Relaxed structures from a DFT study of C on S's site in free-standing monolayer WSSe (Janus 2H)

They can include metastable forms and reference structures, such as a clean host or a free molecule. Learned potentials proposed many of the starting structures, and made any amorphous part.

A slab (CS35Se36W36, charge -2), relaxed in rev-vdW-DF2:
108
Lattice="19.4273 0 0 -9.7137 16.8245 0 0 0 19" pbc="T T F"
Se -0.001 1.869 7.745
Se 3.239 1.877 7.959
Se 6.476 1.865 7.987
Se 9.714 1.867 8.001
Se 12.951 1.865 7.987
Se 16.188 1.876 7.958
Se -1.624 4.671 7.958
Se 1.627 4.67 7.958
Se 4.865 4.678 7.984
Se 8.097 4.672 7.998
Se 11.331 4.672 7.998
Se 14.564 4.677 7.984
Se -3.234 7.48 7.986
Se 0 7.471 7.983
Se 3.235 7.48 7.986
Se 6.476 7.48 7.998
Se 9.714 7.478 8.003
Se 12.952 7.48 7.998
Se -4.855 10.283 8
Se -1.617 10.282 7.999
Se 1.618 10.282 7.999
Se 4.855 10.283 8
Se 8.093 10.281 7.998
Se 11.335 10.281 7.998
Se -6.471 13.088 7.987
Se -3.237 13.087 8
Se 0 13.086 8.002
Se 3.237 13.087 7.999
Se 6.472 13.088 7.986
Se 9.714 13.078 7.984
Se -8.1 15.886 7.959
Se -4.862 15.893 7.985
Se -1.62 15.889 8
Se 1.619 15.889 7.999
Se 4.861 15.892 7.983
Se 8.101 15.885 7.958
W -0.001 0.117 9.643
W -1.518 2.745 9.642
W 1.516 2.745 9.644
W 3.226 0.008 9.68
W 6.469 0 9.707
W 12.958 0 9.705
W 16.201 0.007 9.678
W 4.862 2.812 9.692
W 8.09 2.798 9.711
W 11.338 2.798 9.71
W 14.566 2.81 9.691
W 0.001 5.594 9.678
W 3.247 5.609 9.692
W 6.476 5.608 9.708
W 9.714 5.605 9.714
W 12.953 5.608 9.707
W 16.182 5.608 9.691
W -4.849 8.41 9.71
W -1.615 8.406 9.705
W 1.616 8.406 9.705
W 4.849 8.411 9.71
W 8.093 8.414 9.713
W 11.336 8.414 9.713
W -6.473 11.224 9.71
W -3.236 11.217 9.713
W 0 11.216 9.714
W 3.236 11.217 9.713
W 6.473 11.224 9.71
W 9.714 11.217 9.708
W -4.86 14.027 9.707
W -1.619 14.021 9.715
W 1.619 14.021 9.714
W 4.86 14.026 9.705
W 8.098 14.013 9.691
W 11.329 14.014 9.692
W 0 16.822 9.714
C -0.001 1.869 10.652
S 3.182 1.889 11.206
S 6.46 1.868 11.25
S 12.967 1.867 11.248
S 16.245 1.887 11.205
S -1.606 4.616 11.205
S 1.608 4.616 11.206
S 4.851 4.67 11.238
S 14.579 4.669 11.237
S 0 7.45 11.238
S -3.228 7.465 11.248
S 3.229 7.465 11.248
S -6.482 13.1 11.249
S 6.482 13.1 11.248
S 9.714 13.095 11.237
S -8.138 15.929 11.206
S -4.881 15.904 11.24
S 4.88 15.903 11.238
S 8.138 15.929 11.205
S 9.714 1.868 11.252
S 8.092 4.67 11.251
S 11.337 4.669 11.251
S 6.471 7.477 11.251
S 9.714 7.478 11.252
S 12.957 7.476 11.251
S -4.855 10.282 11.252
S -1.617 10.275 11.252
S 1.618 10.275 11.252
S 4.856 10.282 11.251
S 8.093 10.287 11.251
S 11.334 10.287 11.251
S -3.242 13.09 11.253
S 0 13.085 11.255
S 3.243 13.09 11.252
S -1.625 15.892 11.253
S 1.626 15.892 11.252
